Relaxed structures from a DFT study of S at the coincidence interface of Rh(111) with O-terminated α-quartz SiO2(0001)

They can include metastable forms and reference structures, such as a clean host or a free molecule. Learned potentials proposed many of the starting structures, and made any amorphous part.

A periodic cell (O48Rh91SSi20), relaxed in r2SCAN with the first 25 atoms held:
160
Lattice="9.4058 2.3273 0 -6.7184 6.982 0 1.2485 0.1723 25.9086" pbc="T T T"
Si 6.759 2.801 22.11
Si -1.368 5.138 22.058
Si 3.538 5.823 22.062
Si 2.086 1.313 22.208
O 3.373 4.377 22.746
O -1.417 3.805 22.944
O 6.399 4.162 22.872
O -1.533 6.417 23.088
O -4.511 6.906 23.083
O 6.554 1.607 23.213
O 1.36 2.375 23.244
O 3.611 6.901 23.314
Rh -2.983 6.443 24.559
Rh 3.714 4.147 24.734
Rh -0.254 1.803 24.829
Rh 5.121 1.808 24.815
Rh 1.062 4.144 24.845
Rh 6.403 4.155 24.824
Rh -0.327 6.392 24.82
Rh 5.032 6.444 24.834
Rh 1.053 8.769 24.837
Rh 3.719 8.832 24.817
Rh 2.431 1.874 24.937
Rh -1.655 4.065 24.865
Rh 2.333 6.461 24.858
Rh 2.508 0.877 1.048
Rh 3.824 3.207 1.036
Rh 6.519 3.217 1.041
Rh -0.221 5.523 1.032
Rh 5.139 5.533 1.048
Rh 1.153 7.872 1.048
Rh -0.194 0.861 1.11
Rh -1.566 3.208 1.105
Rh 1.154 3.212 1.114
Rh -2.924 5.531 1.054
Rh 2.475 5.526 1.114
Rh -1.547 7.842 1.119
Rh 3.841 7.864 1.064
Rh 7.856 2.412 3.25
Rh -4.241 4.756 3.242
Rh -0.203 2.417 3.272
Rh 2.483 2.415 3.26
Rh 5.174 2.413 3.271
Rh -1.561 4.736 3.283
Rh 3.825 4.741 3.254
Rh 6.513 4.738 3.268
Rh 1.132 4.753 3.273
Rh -5.58 7.069 3.264
Rh -2.885 7.067 3.291
Rh -0.21 7.064 3.258
Rh 2.479 7.068 3.294
Rh 1.147 1.646 5.476
Rh 3.823 1.646 5.47
Rh 6.508 1.651 5.456
Rh -2.904 3.969 5.463
Rh -0.209 3.978 5.461
Rh 2.478 3.973 5.462
Rh 5.163 3.973 5.454
Rh 7.859 3.976 5.464
Rh -4.241 6.298 5.472
Rh -1.551 6.296 5.474
Rh 1.14 6.302 5.469
Rh 3.82 6.297 5.469
Rh 2.476 8.624 5.478
Rh 5.167 5.539 7.644
Rh -0.209 0.886 7.654
Rh 2.464 0.886 7.667
Rh -1.545 3.195 7.663
Rh 1.119 3.223 7.672
Rh 3.812 3.21 7.658
Rh 6.514 3.199 7.657
Rh -2.886 5.524 7.672
Rh -0.207 5.539 7.665
Rh 2.47 5.526 7.695
Rh -1.55 7.856 7.662
Rh 1.145 7.862 7.656
Rh 3.817 7.861 7.678
Rh 5.153 2.44 9.792
Rh 6.488 4.725 9.842
Rh -5.584 7.08 9.841
Rh -2.893 7.091 9.817
Rh -0.209 7.1 9.824
Rh 5.156 7.095 9.809
Rh -0.215 2.427 9.869
Rh 2.442 2.428 9.903
Rh 7.845 2.426 9.883
Rh -1.547 4.768 9.892
Rh 1.154 4.774 9.901
Rh 3.782 4.759 9.857
Rh 2.484 7.089 9.932
Rh 3.817 1.651 11.888
Rh 1.158 1.545 12.047
Rh 6.484 1.733 11.982
Rh -2.963 3.924 11.967
Rh 5.128 3.969 11.957
Rh 7.82 4.013 12.018
Rh -4.113 6.324 12.046
Rh 1.081 6.445 12.047
Rh 3.828 6.367 12.039
Rh 2.473 8.64 12.027
Rh -0.161 3.996 12.07
Rh 2.445 4.039 12.201
S -1.652 5.731 12.162
O 5.035 1.342 13.651
O 9.844 2.542 13.712
O 3.924 3.651 13.701
O 5.381 5.992 13.69
O 1.153 4.081 13.824
O 7.913 4.324 13.993
O 0.401 6.606 14.115
O -3.697 6.202 14.334
Rh -1.658 6.448 14.302
Si 4.406 2.486 14.71
Si 8.947 3.392 14.793
Si 1.178 5.372 14.835
Si -3.626 4.665 14.887
O 2.646 5.889 15.27
O -2.001 4.666 15.362
O 3.285 1.78 15.63
O 0.655 1.87 15.65
O 5.584 3.046 15.639
O 8.141 2.452 15.86
O 0.435 4.945 16.216
O 5.007 6.508 16.204
Si 1.953 1.549 16.537
Si 6.734 2.517 16.646
Si 3.507 6.07 16.627
Si -1.056 4.665 16.738
O -4.865 7.04 17.17
O -0.398 8.023 17.151
O -1.195 3.221 17.387
O 3.495 4.686 17.441
O 2.985 7.255 17.586
O 1.983 2.563 17.783
O -1.508 5.809 17.79
O 6.753 3.485 17.935
Si 3.755 8.494 18.297
Si -0.944 7.202 18.434
Si 2.626 3.836 18.51
Si 7.344 4.845 18.556
O 9.302 2.334 19.04
O 6.165 5.83 18.993
O 1.424 4.698 19.14
O -2.151 7.968 19.192
O 4.807 7.991 19.409
O 0.264 6.977 19.481
O 3.606 3.381 19.695
O 8.303 4.581 19.826
Si 5.699 6.866 20.139
Si 4.373 2.126 20.344
Si 9.108 3.276 20.338
Si 1.048 5.797 20.261
O 5.832 2.601 20.809
O 1.174 1.286 20.882
O -2.46 5.258 20.869
O 2.363 6.303 21.038
O 4.896 6.016 21.228
O 0.085 5.171 21.373
O 3.571 1.606 21.645
O 8.283 2.632 21.563

A periodic cell (O48Rh91SSi20), relaxed in r2SCAN with the first 25 atoms held:
160
Lattice="9.4058 2.3273 0 -6.7184 6.982 0 1.2485 0.1723 25.9086" pbc="T T T"
Si 6.759 2.801 22.11
Si -1.368 5.138 22.058
Si 3.538 5.823 22.062
Si 2.086 1.313 22.208
O 3.373 4.377 22.746
O -1.417 3.805 22.944
O 6.399 4.162 22.872
O -1.533 6.417 23.088
O -4.511 6.906 23.083
O 6.554 1.607 23.213
O 1.36 2.375 23.244
O 3.611 6.901 23.314
Rh -2.983 6.443 24.559
Rh 3.714 4.147 24.734
Rh -0.254 1.803 24.829
Rh 5.121 1.808 24.815
Rh 1.062 4.144 24.845
Rh 6.403 4.155 24.824
Rh -0.327 6.392 24.82
Rh 5.032 6.444 24.834
Rh 1.053 8.769 24.837
Rh 3.719 8.832 24.817
Rh 2.431 1.874 24.937
Rh -1.655 4.065 24.865
Rh 2.333 6.461 24.858
Rh 2.509 0.871 1.045
Rh 3.826 3.202 1.037
Rh 6.521 3.212 1.039
Rh -0.216 5.519 1.03
Rh 5.143 5.53 1.048
Rh 1.154 7.866 1.048
Rh -0.192 0.854 1.103
Rh -1.561 3.203 1.104
Rh 1.157 3.207 1.113
Rh -2.921 5.524 1.052
Rh 2.48 5.52 1.112
Rh -1.545 7.838 1.116
Rh 3.844 7.857 1.059
Rh 7.86 2.401 3.244
Rh -4.239 4.746 3.242
Rh -0.2 2.408 3.267
Rh 2.488 2.405 3.259
Rh 5.181 2.403 3.275
Rh -1.557 4.726 3.276
Rh 1.137 4.742 3.27
Rh 3.829 4.729 3.255
Rh 6.519 4.727 3.265
Rh -5.575 7.06 3.254
Rh -2.88 7.06 3.285
Rh -0.206 7.055 3.253
Rh 2.482 7.056 3.289
Rh 1.146 1.632 5.463
Rh 3.829 1.632 5.474
Rh 6.516 1.638 5.462
Rh -2.897 3.951 5.463
Rh -0.204 3.965 5.455
Rh 2.487 3.959 5.457
Rh 5.169 3.958 5.459
Rh 7.861 3.957 5.457
Rh -4.234 6.275 5.454
Rh -1.546 6.289 5.458
Rh 1.151 6.297 5.462
Rh 3.825 6.286 5.468
Rh 2.488 8.619 5.464
Rh 2.472 0.841 7.646
Rh 1.133 3.192 7.649
Rh -0.196 5.532 7.621
Rh 5.18 5.525 7.632
Rh -0.199 0.862 7.656
Rh -1.525 3.187 7.654
Rh 3.822 3.188 7.659
Rh 6.527 3.187 7.67
Rh -2.884 5.513 7.657
Rh 2.481 5.509 7.687
Rh -1.543 7.849 7.674
Rh 1.152 7.847 7.66
Rh 3.82 7.837 7.678
Rh 5.181 2.442 9.823
Rh -1.532 4.704 9.845
Rh 6.506 4.726 9.848
Rh 3.839 4.768 9.843
Rh -2.887 7.061 9.823
Rh -0.19 7.065 9.82
Rh 5.175 7.071 9.827
Rh -0.228 2.396 9.86
Rh 2.483 2.371 9.854
Rh 7.855 2.404 9.899
Rh 1.141 4.77 9.864
Rh -5.573 7.032 9.852
Rh 2.496 7.061 9.964
S 2.091 3.647 11.662
Rh -2.863 3.977 11.931
Rh -1.532 6.248 11.906
Rh 3.847 1.632 11.964
Rh 6.485 1.703 12.017
Rh 5.162 3.983 11.999
Rh 7.821 4.024 12.04
Rh 2.465 8.625 12.042
Rh 1.133 1.565 12.097
Rh -0.132 4.042 12.142
Rh -4.178 6.307 12.07
Rh 1.101 6.449 12.127
Rh 3.876 6.353 12.064
O 5.456 6.026 13.634
O 5.087 1.406 13.731
O 9.827 2.55 13.719
O 4.017 3.681 13.698
O 0.723 4.109 13.999
O 7.858 4.272 14.014
O 0.409 6.709 14.17
O -3.673 6.233 14.263
Rh -1.635 6.541 14.347
Si 4.436 2.575 14.763
Si 8.926 3.381 14.821
Si -3.598 4.7 14.848
Si 1.068 5.389 14.893
O 2.6 5.815 15.248
O -2.002 4.739 15.385
O 3.276 1.846 15.627
O 0.635 1.853 15.676
O 5.589 3.091 15.748
O 8.137 2.424 15.883
O 4.974 6.531 16.121
O 0.402 5.119 16.363
Si 1.958 1.583 16.543
Si 3.483 6.08 16.577
Si 6.748 2.502 16.701
Si -1.091 4.722 16.789
O -4.825 7.072 17.183
O -0.42 8.014 17.189
O -1.214 3.249 17.38
O 3.508 4.734 17.46
O 2.983 7.295 17.517
O 1.976 2.611 17.778
O -1.599 5.824 17.864
O 6.819 3.457 17.997
Si 3.767 8.5 18.271
Si 2.627 3.877 18.511
Si -0.984 7.209 18.474
Si 7.373 4.849 18.57
O 9.316 2.331 19.034
O 6.174 5.806 19.012
O 1.422 4.727 19.149
O -2.184 7.996 19.218
O 4.802 7.962 19.384
O 0.229 6.988 19.519
O 3.595 3.414 19.707
O -1.05 2.28 19.828
Si 5.7 6.86 20.135
Si 9.121 3.273 20.33
Si 1.04 5.813 20.276
Si 4.358 2.16 20.36
O 5.824 2.62 20.815
O 1.188 1.265 20.879
O -2.464 5.26 20.872
O 2.358 6.317 21.052
O 4.896 6.02 21.233
O 0.09 5.168 21.39
O 8.279 2.638 21.551
O 3.571 1.636 21.668

A periodic cell (O48Rh92SSi20), relaxed in r2SCAN with the first 25 atoms held:
161
Lattice="9.4058 2.3273 0 -6.7184 6.982 0 1.2485 0.1723 25.9086" pbc="T T T"
Si 6.759 2.801 22.11
Si -1.368 5.138 22.058
Si 3.538 5.823 22.062
Si 2.086 1.313 22.208
O 3.373 4.377 22.746
O -1.417 3.805 22.944
O 6.399 4.162 22.872
O -1.533 6.417 23.088
O -4.511 6.906 23.083
O 6.554 1.607 23.213
O 1.36 2.375 23.244
O 3.611 6.901 23.314
Rh -2.983 6.443 24.559
Rh 3.714 4.147 24.734
Rh -0.254 1.803 24.829
Rh 5.121 1.808 24.815
Rh 1.062 4.144 24.845
Rh 6.403 4.155 24.824
Rh -0.327 6.392 24.82
Rh 5.032 6.444 24.834
Rh 1.053 8.769 24.837
Rh 3.719 8.832 24.817
Rh 2.431 1.874 24.937
Rh -1.655 4.065 24.865
Rh 2.333 6.461 24.858
Rh 2.5 0.856 1.04
Rh 3.818 3.19 1.03
Rh 6.512 3.201 1.034
Rh -2.931 5.514 1.049
Rh -0.225 5.509 1.028
Rh 5.136 5.518 1.043
Rh 1.147 7.856 1.044
Rh -0.202 0.845 1.098
Rh -1.571 3.192 1.101
Rh 1.147 3.197 1.109
Rh 2.469 5.507 1.106
Rh -1.554 7.825 1.112
Rh 3.835 7.846 1.058
Rh 2.473 2.384 3.25
Rh 7.843 2.379 3.234
Rh -4.257 4.724 3.237
Rh 3.812 4.706 3.241
Rh -5.59 7.039 3.247
Rh -0.225 7.031 3.247
Rh -0.215 2.385 3.26
Rh 5.162 2.381 3.263
Rh -1.575 4.705 3.27
Rh 1.122 4.72 3.263
Rh 6.502 4.704 3.257
Rh -2.898 7.036 3.279
Rh 2.465 7.034 3.279
Rh 1.122 1.599 5.449
Rh 6.491 1.602 5.446
Rh -2.92 3.919 5.45
Rh -0.229 3.931 5.444
Rh 2.462 3.924 5.448
Rh 5.146 3.924 5.443
Rh 7.836 3.921 5.439
Rh 3.809 6.253 5.443
Rh 2.462 8.575 5.441
Rh 3.808 1.596 5.46
Rh -4.251 6.253 5.466
Rh -1.563 6.25 5.459
Rh 1.122 6.259 5.452
Rh -0.234 0.801 7.615
Rh -1.567 3.134 7.631
Rh 1.106 3.152 7.637
Rh 3.782 3.153 7.649
Rh -2.928 5.464 7.635
Rh -0.212 5.474 7.642
Rh 5.137 5.475 7.625
Rh -1.579 7.798 7.646
Rh 3.776 7.793 7.647
Rh 2.432 0.823 7.655
Rh 6.492 3.139 7.652
Rh 2.463 5.468 7.651
Rh 1.115 7.795 7.65
Rh -0.281 2.335 9.8
Rh 5.116 2.373 9.781
Rh -1.628 4.679 9.803
Rh 3.763 4.7 9.825
Rh 6.442 4.673 9.833
Rh -5.612 6.972 9.814
Rh -2.935 6.997 9.8
Rh -0.258 7.022 9.809
Rh 5.117 7.02 9.81
Rh 2.459 2.327 9.868
Rh 7.808 2.352 9.868
Rh 1.106 4.731 9.899
Rh 2.432 7.011 9.924
S 0.442 3.471 11.589
Rh 3.823 1.544 11.919
Rh -2.984 3.893 11.932
Rh 5.094 3.923 11.938
Rh -1.562 6.201 11.913
Rh 6.45 1.643 11.973
Rh 7.722 3.924 12.041
Rh -4.196 6.207 12.045
Rh 3.779 6.291 12.023
Rh 2.438 8.563 12.026
Rh 1.14 1.419 12.064
Rh 1.058 6.394 12.13
Rh 2.451 3.983 12.417
Rh -0.79 4.05 13.201
O 5.015 1.441 13.724
O 9.8 2.497 13.738
O 5.489 6.012 13.73
O 3.986 3.788 13.786
O 1.26 4.192 14.13
O 8.031 4.445 14.052
O 0.43 6.744 14.205
O -3.657 6.25 14.321
Rh -1.629 6.575 14.382
Si 4.421 2.593 14.777
Si 8.994 3.397 14.832
Si -3.573 4.723 14.895
Si 1.239 5.565 14.988
O -1.924 4.735 15.381
O 2.705 6.112 15.358
O 0.694 1.865 15.691
O 3.313 1.87 15.693
O 5.608 3.142 15.698
O 8.136 2.489 15.871
O 5.095 6.591 16.245
O 0.468 5.166 16.369
Si 1.992 1.612 16.596
Si 6.752 2.587 16.692
Si 3.598 6.168 16.697
Si -1.025 4.786 16.81
O -4.791 7.111 17.247
O -0.386 8.105 17.213
O -1.144 3.331 17.441
O 3.536 4.751 17.457
O 3.072 7.316 17.688
O 1.982 2.655 17.814
O -1.571 5.909 17.831
O 6.803 3.574 17.961
Si 3.799 8.588 18.369
Si 2.639 3.927 18.529
Si -0.972 7.286 18.479
Si 7.364 4.942 18.583
O 9.305 2.439 19.03
O 6.158 5.917 18.979
O 1.432 4.801 19.125
O 4.523 1.077 19.193
O 0.218 7.037 19.543
O 4.809 8.092 19.517
O 3.589 3.469 19.741
O -1.115 2.339 19.876
Si 5.69 6.912 20.163
Si 1.035 5.851 20.283
Si 4.351 2.196 20.366
Si 9.098 3.345 20.352
O 5.826 2.633 20.81
O 1.172 1.328 20.885
O -2.456 5.28 20.879
O 2.355 6.338 21.062
O 4.892 6.018 21.22
O 0.087 5.17 21.374
O 8.281 2.651 21.552
O 3.569 1.632 21.657

A slab (O48Rh91SSi20), relaxed in r2SCAN with the first 25 atoms held:
160
Lattice="9.4058 2.3273 0 -6.7184 6.982 0 0 0 39.36" pbc="T T F"
Si 6.759 2.801 15.211
Si -1.368 5.138 15.159
Si 3.538 5.823 15.162
Si 2.086 1.313 15.308
O 3.373 4.377 15.846
O -1.417 3.805 16.044
O 6.399 4.162 15.973
O -1.533 6.417 16.189
O -4.511 6.906 16.183
O 1.36 2.375 16.344
O -0.164 8.589 16.314
O 3.611 6.901 16.414
Rh -2.983 6.443 17.659
Rh 3.714 4.147 17.835
Rh -0.254 1.803 17.93
Rh 5.121 1.808 17.916
Rh 1.062 4.144 17.946
Rh 6.403 4.155 17.924
Rh -0.327 6.392 17.92
Rh 5.032 6.444 17.935
Rh -5.687 6.505 17.917
Rh 1.053 8.769 17.938
Rh 2.431 1.874 18.037
Rh -1.655 4.065 17.965
Rh 2.333 6.461 17.959
O -1.011 1.526 6.526
O 3.762 2.57 6.521
O -4.143 4.891 6.538
O 0.376 6.117 6.503
O 3.199 3.741 7.468
O -4.698 6.043 7.513
O -0.068 7.275 7.53
O -1.52 2.647 7.563
Si 0.857 6.04 8.045
Si -0.593 1.416 8.087
Si 4.126 2.561 8.098
Si -3.8 4.829 8.118
O 2.367 6.28 8.492
O 0.895 1.687 8.585
O 5.583 2.91 8.638
O -2.352 5.138 8.697
O 3.455 1.51 9.12
O 8.155 2.643 9.067
O 0.23 5.003 9.106
O 4.897 6.106 9.116
Si 1.969 1.365 9.742
Si 6.69 2.546 9.749
Si 3.394 5.961 9.692
Si -1.22 4.815 9.792
O 3.217 4.48 10.316
O -4.935 6.852 10.319
O -0.269 8.049 10.335
O -1.295 3.298 10.352
O 3.126 7.011 10.894
O 1.786 2.402 10.974
O 6.607 3.58 10.988
O -1.406 5.823 11.044
Si -5.677 6.043 11.511
Si -2.098 2.581 11.569
Si 2.478 3.738 11.56
Si -0.884 7.245 11.6
O -3.244 3.578 12.082
O 1.358 4.686 12.22
O 2.532 9.229 12.166
O -2.123 8.01 12.301
O 3.554 3.382 12.709
O -4.617 5.715 12.673
O 0.301 7.036 12.679
O -1.087 2.247 12.792
Si -3.704 4.545 13.283
Si -0.313 0.958 13.398
Si 4.353 2.176 13.425
Si 1.046 5.783 13.368
O 5.796 2.666 13.923
O 1.147 1.296 13.987
O -2.453 5.268 13.987
O 2.383 6.271 14.119
O 4.922 5.985 14.359
O 0.096 5.159 14.495
O 8.267 2.674 14.641
O 3.553 1.639 14.727
Rh 5.075 3.374 20.044
Rh 7.771 3.384 20.047
Rh 1.03 5.691 20.044
Rh 1.055 1.027 20.118
Rh 3.757 1.04 20.055
Rh -3.013 3.375 20.059
Rh -0.312 3.374 20.118
Rh 2.403 3.378 20.123
Rh -4.314 5.702 20.071
Rh -1.671 5.696 20.061
Rh 3.727 5.69 20.123
Rh -0.296 8.01 20.128
Rh 2.404 8.039 20.06
Rh -1.639 2.574 22.279
Rh 1.047 2.58 22.292
Rh 3.738 2.574 22.262
Rh 6.426 2.575 22.285
Rh 9.105 2.571 22.258
Rh -2.988 4.916 22.252
Rh -0.307 4.9 22.292
Rh 2.388 4.909 22.286
Rh 5.078 4.901 22.267
Rh -4.326 7.23 22.268
Rh -1.629 7.231 22.293
Rh 1.044 7.224 22.276
Rh 3.733 7.228 22.297
Rh -0.299 1.798 24.472
Rh 2.395 1.797 24.478
Rh 5.078 1.8 24.48
Rh -1.649 4.128 24.474
Rh 1.044 4.131 24.484
Rh 3.74 4.122 24.467
Rh 6.42 4.128 24.47
Rh -5.671 6.456 24.474
Rh -2.985 6.454 24.471
Rh -0.298 6.459 24.483
Rh 2.395 6.461 24.479
Rh 5.079 6.453 24.475
Rh 1.046 8.787 24.476
Rh 1.054 1.035 26.669
Rh 3.738 1.026 26.68
Rh -2.983 3.356 26.675
Rh -0.293 3.356 26.684
Rh 2.388 3.36 26.674
Rh 5.071 3.358 26.677
Rh 7.769 3.356 26.681
Rh -4.33 5.681 26.682
Rh -1.636 5.675 26.673
Rh 1.048 5.681 26.674
Rh 3.73 5.686 26.68
Rh -0.295 8.006 26.695
Rh 2.392 8.014 26.68
Rh 6.422 2.583 28.845
Rh -1.648 2.569 28.865
Rh 1.05 2.576 28.855
Rh 3.749 2.58 28.863
Rh 9.102 2.584 28.858
Rh -2.983 4.904 28.851
Rh -0.298 4.911 28.857
Rh 2.397 4.91 28.854
Rh 5.085 4.897 28.863
Rh -4.323 7.236 28.853
Rh -1.635 7.241 28.864
Rh 1.044 7.247 28.865
Rh 3.734 7.238 28.859
Rh -0.264 1.825 30.999
Rh 2.387 1.802 31.009
Rh -1.643 4.138 31.009
Rh 1.049 4.133 31.003
Rh 3.701 4.145 31
Rh -0.293 6.422 31.003
Rh -5.664 6.459 31.009
Rh -2.986 6.451 31.009
Rh 2.395 6.459 31.011
Rh 5.072 6.466 31.01
Rh 5.03 1.771 31.096
Rh 6.418 4.194 31.099
Rh 1.101 8.763 31.097
S 6.422 2.578 32.654

A slab (O48Rh91SSi20), relaxed in r2SCAN with the first 25 atoms held:
160
Lattice="9.4058 2.3273 0 -6.7184 6.982 0 0 0 39.36" pbc="T T F"
Si 6.759 2.801 15.211
Si -1.368 5.138 15.159
Si 3.538 5.823 15.162
Si 2.086 1.313 15.308
O 3.373 4.377 15.846
O -1.417 3.805 16.044
O 6.399 4.162 15.973
O -1.533 6.417 16.189
O -4.511 6.906 16.183
O 1.36 2.375 16.344
O -0.164 8.589 16.314
O 3.611 6.901 16.414
Rh -2.983 6.443 17.659
Rh 3.714 4.147 17.835
Rh -0.254 1.803 17.93
Rh 5.121 1.808 17.916
Rh 1.062 4.144 17.946
Rh 6.403 4.155 17.924
Rh -0.327 6.392 17.92
Rh 5.032 6.444 17.935
Rh -5.687 6.505 17.917
Rh 1.053 8.769 17.938
Rh 2.431 1.874 18.037
Rh -1.655 4.065 17.965
Rh 2.333 6.461 17.959
O -1.004 1.521 6.523
O 3.76 2.567 6.521
O -4.152 4.903 6.542
O 0.38 6.111 6.498
O 3.198 3.739 7.468
O -4.705 6.049 7.525
O -0.065 7.272 7.523
O -1.516 2.644 7.557
Si 0.858 6.037 8.042
Si -0.59 1.414 8.085
Si 4.126 2.56 8.098
Si -3.804 4.832 8.12
O 2.368 6.277 8.49
O 0.897 1.687 8.586
O 5.584 2.908 8.635
O -2.353 5.138 8.695
O 3.456 1.51 9.122
O 8.156 2.642 9.065
O 0.229 5.003 9.104
O 4.897 6.104 9.115
Si 1.97 1.363 9.743
Si 6.691 2.545 9.747
Si 3.394 5.96 9.691
Si -1.22 4.815 9.79
O 3.217 4.478 10.314
O -4.935 6.851 10.319
O -0.269 8.048 10.333
O -1.296 3.298 10.35
O 3.126 7.01 10.892
O 1.787 2.4 10.975
O 6.607 3.58 10.986
O -1.406 5.823 11.041
Si -5.677 6.042 11.511
Si -2.097 2.58 11.567
Si 2.479 3.737 11.559
Si -0.883 7.244 11.598
O -3.243 3.576 12.083
O 1.358 4.684 12.221
O 2.532 9.227 12.166
O -2.122 8.008 12.3
O 3.556 3.381 12.707
O -4.617 5.714 12.671
O 0.302 7.034 12.677
O -1.086 2.246 12.789
Si -3.703 4.544 13.283
Si -0.312 0.957 13.397
Si 4.353 2.175 13.425
Si 1.047 5.783 13.367
O 5.796 2.666 13.923
O 1.147 1.295 13.987
O -2.453 5.268 13.987
O 2.384 6.27 14.118
O 4.922 5.985 14.359
O 0.096 5.16 14.495
O 8.266 2.674 14.641
O 3.553 1.639 14.726
Rh 5.075 3.373 20.044
Rh 7.77 3.384 20.047
Rh 1.03 5.69 20.042
Rh 1.056 1.027 20.119
Rh 3.758 1.039 20.053
Rh -3.015 3.375 20.058
Rh -0.313 3.373 20.117
Rh 2.404 3.377 20.122
Rh -4.313 5.702 20.071
Rh -1.671 5.695 20.063
Rh 3.726 5.69 20.123
Rh -0.295 8.009 20.129
Rh 2.404 8.038 20.06
Rh -1.638 2.572 22.279
Rh 1.047 2.578 22.288
Rh 3.738 2.572 22.257
Rh 6.425 2.575 22.282
Rh 9.106 2.57 22.257
Rh -2.988 4.915 22.255
Rh -0.308 4.9 22.291
Rh 2.387 4.91 22.282
Rh 5.079 4.901 22.265
Rh -4.329 7.227 22.27
Rh -1.629 7.23 22.295
Rh 1.042 7.225 22.277
Rh 3.732 7.226 22.297
Rh -0.293 1.804 24.472
Rh 2.399 1.798 24.476
Rh 5.076 1.798 24.477
Rh -1.649 4.129 24.476
Rh 1.044 4.13 24.476
Rh 3.735 4.122 24.464
Rh 6.417 4.132 24.468
Rh -5.669 6.45 24.474
Rh -2.984 6.452 24.474
Rh -0.3 6.451 24.488
Rh 2.39 6.453 24.477
Rh 5.079 6.452 24.474
Rh 1.041 8.787 24.474
Rh 1.034 1.04 26.655
Rh 3.732 1.026 26.679
Rh 7.761 3.337 26.658
Rh -2.982 3.353 26.675
Rh -0.299 3.353 26.692
Rh 2.388 3.357 26.675
Rh 5.076 3.352 26.673
Rh -4.33 5.68 26.686
Rh -1.636 5.681 26.69
Rh 1.05 5.686 26.681
Rh 3.736 5.682 26.685
Rh -0.295 8.008 26.698
Rh 2.405 8.016 26.657
Rh 9.111 2.58 28.843
Rh -1.64 2.582 28.856
Rh 1.049 2.579 28.855
Rh 3.736 2.572 28.851
Rh 6.422 2.582 28.858
Rh -2.978 4.907 28.861
Rh -0.301 4.909 28.867
Rh 2.386 4.909 28.853
Rh 5.086 4.907 28.853
Rh -4.326 7.229 28.854
Rh -1.643 7.226 28.865
Rh 1.044 7.234 28.857
Rh 3.734 7.234 28.859
Rh -0.293 1.802 31
Rh 2.388 1.796 31
Rh 5.078 1.85 31.011
Rh 1.088 4.108 31.01
Rh 3.733 4.129 31.002
Rh 6.428 4.134 31.003
Rh 5.038 6.433 31.011
Rh -5.676 6.454 31
Rh 2.382 6.464 31.003
Rh 1.046 8.787 31.001
Rh -1.638 4.087 31.101
Rh -3.022 6.475 31.095
Rh -0.264 6.482 31.101
S -1.644 5.682 32.681
